Relaxed point defects in Ag2GaAlO4 (P-3m1)

Each is one defect in a periodic cell, named by the atoms that it adds and removes. Nearby atoms may have rearranged, and its site needn't be the most stable one. Unless it was free, the lattice is the bulk crystal's, which may come from another functional.

Al in place of one O atom (Ag24Al13Ga12O47, charge -1), loosely relaxed in r2SCAN:
96
Lattice="8.7933 5.0768 0 0 10.1537 0 0 0 12.3489" pbc="T T T"
O 2.897 1.704 0.93
O 1.451 9.315 0.933
O 1.439 4.169 0.957
O 4.383 4.223 1.009
O 7.359 4.278 0.966
O 0 6.782 1.009
O 2.92 6.751 1.023
O 5.844 6.76 0.976
O 4.398 9.307 1.01
O 7.322 9.335 0.969
O 5.864 11.867 1.022
Al 0.058 1.665 1.535
Ag 2.859 1.695 3.111
Ag 1.446 4.197 3.111
Ag 4.395 4.23 3.121
Ag 7.352 4.268 3.117
Ag 0.001 6.774 3.122
Ag 2.928 6.781 3.121
Ag 5.9 6.78 3.134
Ag 4.388 9.314 3.124
Ag 7.342 9.271 3.132
Ag 1.426 9.377 3.115
Ag 5.855 11.843 3.121
Ag 8.756 6.801 3.692
O 4.396 4.227 5.23
O 0.003 6.774 5.232
O 2.935 6.766 5.216
O 4.409 9.3 5.234
O 5.868 11.846 5.216
O 2.923 1.694 5.269
O 1.458 4.218 5.257
O 7.335 4.245 5.261
O 5.878 6.767 5.286
O 1.46 9.314 5.275
O 7.336 9.295 5.289
O 8.788 6.77 5.648
Al 0.001 5.094 6.181
Al 2.928 5.083 6.155
Al 5.848 5.068 6.184
Al 1.478 7.617 6.157
Al 4.397 7.607 6.166
Al 2.951 10.142 6.172
Al 5.87 10.158 6.166
Al 4.402 12.681 6.155
Al 7.321 12.692 6.158
Al 1.499 2.552 6.281
Al 7.298 7.633 6.3
Al 0.005 10.117 6.284
O 2.951 3.4 7.111
O 1.475 5.942 7.096
O 4.374 5.915 7.102
O 2.949 8.441 7.091
O 5.845 8.471 7.132
O 4.423 10.996 7.09
O 7.323 11.024 7.102
O 5.849 13.521 7.098
O 8.79 13.514 7.115
O 0.012 3.479 7.192
O 7.252 5.868 7.197
O 1.552 10.952 7.173
Ag 0.001 3.423 9.214
Ag 2.968 3.403 9.176
Ag 1.476 5.927 9.205
Ag 4.389 5.928 9.205
Ag 7.297 5.905 9.219
Ag 0.002 8.423 9.183
Ag 2.942 8.449 9.2
Ag 5.838 8.475 9.21
Ag 1.518 10.97 9.187
Ag 4.412 10.997 9.2
Ag 7.32 11.006 9.204
Ag 5.866 13.527 9.207
O 0.002 3.397 11.247
O 1.483 10.989 11.213
O 2.99 3.422 11.251
O 1.468 5.908 11.319
O 4.391 5.922 11.309
O 7.32 5.914 11.256
O 2.93 8.449 11.313
O 5.834 8.476 11.29
O 4.402 11.009 11.315
O 7.324 11.009 11.307
O 5.875 13.544 11.319
O 8.789 13.475 11.259
Ga 1.54 2.569 12.083
Ga 0.014 10.075 12.106
Ga 7.272 7.651 12.207
Ga 2.936 5.083 12.341
Ga 5.847 5.077 12.338
Ga 1.475 7.597 12.336
Ga 4.38 7.612 12.343
Ga 2.947 10.142 12.329
Ga 5.855 10.172 12.34
Ga 8.783 10.168 12.335
Ga 4.414 12.694 12.337
Ga 7.324 12.685 12.343

Al in place of one O atom (Ag24Al13Ga12O47, charge +2, atomic moments summing to 0.7 μB), loosely relaxed in r2SCAN:
96
Lattice="8.7933 5.0768 0 0 10.1537 0 0 0 12.3489" pbc="T T T"
Ga 4.407 2.545 0.016
Ga 5.859 5.07 0.024
Ga 1.475 7.617 0.017
Ga 4.385 7.622 0.015
Ga 2.936 10.146 0.025
Ga 7.319 12.696 0.018
O 2.885 1.717 0.988
O 1.36 4.178 0.996
O 4.373 4.238 1.039
O 7.344 4.255 1.044
O 2.926 6.747 1.039
O 5.909 6.794 0.984
O 1.449 9.328 1.042
O 4.422 9.313 1.04
O 7.428 9.259 0.984
O 5.867 11.827 1.039
O 8.792 11.813 0.998
Al 8.785 8.353 1.759
Ag 2.871 1.724 3.118
Ag 4.454 4.268 3.144
Ag 0.001 6.732 3.12
Ag 2.994 6.812 3.142
Ag 5.929 6.804 3.117
Ag 1.469 9.254 3.145
Ag 4.341 9.34 3.145
Ag 5.799 11.894 3.145
Ag 7.327 14.333 3.145
Ag 0.002 1.46 3.206
Ag 1.664 4.365 3.255
Ag 7.128 9.449 3.258
O 2.93 1.692 5.224
O 4.397 4.232 5.231
O 0 6.763 5.221
O 2.932 6.768 5.228
O 5.865 6.769 5.224
O 1.467 9.304 5.229
O 4.398 9.309 5.232
O 5.861 11.845 5.232
O 7.327 14.381 5.229
O 0.001 1.674 5.326
O 1.47 4.234 5.313
O 7.325 9.312 5.316
Al 0.001 0 6.2
Al 1.466 2.525 6.193
Al 0 5.083 6.2
Al 2.934 5.077 6.201
Al 5.858 5.075 6.174
Al 1.466 7.618 6.172
Al 4.396 7.611 6.171
Al 7.329 7.603 6.193
Al 2.936 10.152 6.175
Al 5.861 10.154 6.203
Al 4.398 12.688 6.173
Al 7.328 12.695 6.173
O 0.001 3.387 7.128
O 2.947 3.373 7.116
O 1.467 5.944 7.12
O 4.394 5.921 7.112
O 7.304 5.905 7.123
O 5.848 8.449 7.116
O 0 8.462 7.106
O 2.933 8.458 7.111
O 1.491 10.982 7.125
O 4.401 10.997 7.113
O 7.328 11.022 7.123
O 5.862 13.537 7.112
Ag 0 3.387 9.17
Ag 2.949 3.396 9.187
Ag 5.862 3.386 9.222
Ag 1.484 5.935 9.195
Ag 4.409 5.932 9.211
Ag 7.328 5.898 9.197
Ag -0.001 8.447 9.205
Ag 2.931 8.463 9.222
Ag 5.841 8.473 9.185
Ag 1.466 10.973 9.199
Ag 4.383 11.008 9.212
Ag 7.308 11.013 9.196
O 0 3.372 11.266
O 2.957 3.427 11.297
O 1.515 5.923 11.304
O 4.433 5.944 11.327
O 7.372 5.884 11.317
O 0 8.417 11.323
O 5.832 8.504 11.292
O 1.424 10.959 11.318
O 4.362 11.021 11.328
O 7.279 11.003 11.304
O 5.866 3.39 11.351
O 2.927 8.465 11.352
Ga 1.542 2.506 12.122
Ga 0 5.165 12.146
Ga 7.247 7.586 12.112
Ga 2.977 5.103 12.315
Ga 0 10.074 12.307
Ga 5.818 10.18 12.316

Al in place of one Ag atom (Ag23Al13Ga12O48, charge +2), loosely relaxed in r2SCAN:
96
Lattice="8.7933 5.0768 0 0 10.1537 0 0 0 12.3489" pbc="T T T"
Ga 4.403 2.543 0
Ga 1.486 2.55 0.028
Ga -0.001 5.073 0.01
Ga 2.937 5.082 0
Ga 5.864 5.08 0.01
Ga 1.465 7.607 -0.001
Ga 4.389 7.621 0
Ga 7.307 7.627 0.03
Ga 0 10.131 0.029
Ga 2.928 10.155 0.007
Ga 5.853 10.158 -0.001
Ga 7.327 12.684 0
O 4.398 4.233 1.037
O 2.929 6.769 1.036
O 4.392 9.31 1.033
O 5.861 11.848 1.035
O 8.792 11.844 1.036
O 2.924 1.697 1.053
O 1.464 4.223 1.057
O 7.333 4.235 1.056
O 5.865 6.773 1.054
O 1.458 9.311 1.053
O 7.326 9.302 1.053
O 8.79 6.769 1.356
Al 0.005 1.69 3.14
Ag 2.897 1.694 3.125
Ag 1.446 4.194 3.125
Ag 4.398 4.233 3.125
Ag 7.349 4.266 3.126
Ag -0.001 6.767 3.125
Ag 2.927 6.763 3.126
Ag 5.893 6.771 3.127
Ag 1.45 9.334 3.126
Ag 4.393 9.309 3.125
Ag 7.34 9.282 3.126
Ag 5.863 11.854 3.126
O 8.791 6.769 4.932
O 2.929 1.701 5.204
O 1.47 4.225 5.201
O 4.403 4.236 5.218
O 2.93 6.768 5.222
O 5.862 6.778 5.205
O 1.458 9.304 5.206
O 4.389 9.312 5.222
O 7.319 9.304 5.205
O 5.861 11.848 5.223
O 8.792 11.838 5.219
O 7.335 14.383 5.201
Al 4.408 2.548 6.17
Al 1.499 2.558 6.157
Al 2.944 5.083 6.17
Al 5.867 5.081 6.16
Al 1.463 7.601 6.171
Al 4.384 7.625 6.171
Al 7.295 7.635 6.155
Al -0.001 10.117 6.155
Al 8.791 10.148 6.16
Al 2.927 10.157 6.16
Al 5.848 10.16 6.171
Al 7.329 12.678 6.171
O 1.42 0.873 7.04
O 0 3.332 7.04
O 7.373 5.95 7.04
O 2.939 3.391 7.103
O 5.88 3.397 7.104
O 1.464 5.901 7.104
O 4.413 5.933 7.104
O 2.912 8.471 7.105
O 5.853 8.466 7.105
O 4.379 11.012 7.105
O 7.327 10.981 7.105
O 8.792 13.529 7.103
Ag 1.45 0.855 9.217
Ag 2.932 3.387 9.222
Ag 5.87 3.392 9.22
Ag 1.463 5.913 9.219
Ag 4.403 5.928 9.22
Ag 7.341 5.933 9.219
Ag 8.791 8.445 9.218
Ag -0.001 8.459 9.222
Ag 2.922 8.465 9.219
Ag 5.858 8.464 9.223
Ag 4.389 11.005 9.219
Ag 7.327 10.991 9.22
O 2.932 3.387 11.334
O 5.875 3.396 11.331
O 1.462 5.906 11.33
O 4.41 5.929 11.33
O 2.918 8.47 11.328
O 5.861 8.462 11.333
O 4.382 11.007 11.328
O 7.329 10.985 11.33
O 8.792 13.537 11.334
O 1.425 0.87 11.389
O 0 3.337 11.391
O 7.369 5.947 11.391

Al in place of one Ag atom (Ag23Al13Ga12O48, charge +1, atomic moments summing to 0.7 μB), loosely relaxed in r2SCAN:
96
Lattice="8.7933 5.0768 0 0 10.1537 0 0 0 12.3489" pbc="T T T"
Ga 1.475 2.544 0.027
Ga -0.001 5.075 0.002
Ga 2.934 5.08 -0.001
Ga 5.864 5.078 0.003
Ga 7.318 7.621 0.03
Ga -0.001 10.143 0.028
Ga 2.929 10.155 0.001
Ga 7.327 12.688 -0.001
O 2.931 1.694 1.036
O 1.466 4.231 1.037
O 4.397 4.232 1.032
O 7.327 4.23 1.038
O 2.93 6.77 1.033
O 5.859 6.771 1.038
O 1.463 9.307 1.036
O 4.393 9.309 1.031
O 7.325 9.309 1.037
O 5.861 11.847 1.033
O 8.792 11.845 1.031
O 8.791 6.77 1.262
Al 0.001 1.693 3.13
Ag 2.893 1.693 3.126
Ag 1.443 4.193 3.127
Ag 4.396 4.232 3.126
Ag 7.349 4.27 3.127
Ag -0.001 6.769 3.126
Ag 2.929 6.768 3.128
Ag 5.898 6.769 3.127
Ag 1.447 9.339 3.126
Ag 4.396 9.308 3.126
Ag 7.345 9.277 3.127
Ag 5.862 11.848 3.128
O 8.791 6.77 5.004
O 2.935 1.698 5.221
O 1.471 4.233 5.222
O 4.4 4.234 5.226
O 2.93 6.77 5.229
O 5.856 6.775 5.222
O 1.463 9.301 5.221
O 4.392 9.311 5.228
O 7.32 9.31 5.222
O 5.861 11.847 5.229
O 8.792 11.842 5.226
O 7.328 14.379 5.222
Al 1.483 2.549 6.152
Al 4.402 2.544 6.174
Al 2.937 5.08 6.174
Al 5.865 5.08 6.166
Al 1.463 7.609 6.174
Al 4.39 7.621 6.175
Al 7.309 7.626 6.152
Al 2.927 10.156 6.165
Al 5.854 10.157 6.175
Al 8.792 10.15 6.166
Al 7.328 12.685 6.174
Al 8.792 15.21 6.152
O 1.429 0.867 7.06
O -0.001 3.343 7.062
O 2.933 3.387 7.11
O 5.87 3.392 7.111
O 1.463 5.913 7.111
O 4.405 5.927 7.111
O 7.363 5.944 7.062
O -0.001 8.459 7.11
O 2.922 8.468 7.111
O 5.859 8.463 7.111
O 4.387 11.005 7.11
O 7.328 10.991 7.111
Ag 1.453 0.853 9.215
Ag 2.931 3.385 9.222
Ag 5.866 3.39 9.22
Ag 1.463 5.917 9.22
Ag 4.4 5.925 9.22
Ag 7.339 5.931 9.216
Ag 8.792 8.448 9.217
Ag -0.001 8.461 9.222
Ag 2.926 8.464 9.22
Ag 5.861 8.462 9.224
Ag 4.391 11.003 9.22
Ag 7.327 10.996 9.221
O 2.931 3.385 11.329
O 5.868 3.39 11.324
O 1.464 5.915 11.324
O 4.404 5.925 11.325
O 0 8.462 11.329
O 2.925 8.466 11.323
O 5.864 8.46 11.33
O 4.39 11.003 11.323
O 7.329 10.993 11.325
O 1.435 0.864 11.366
O 0 3.349 11.367
O 7.358 5.941 11.367
Ga 4.4 2.541 12.347
Ga 1.465 7.611 12.347
Ga 4.392 7.618 12.348
Ga 5.857 10.156 12.347
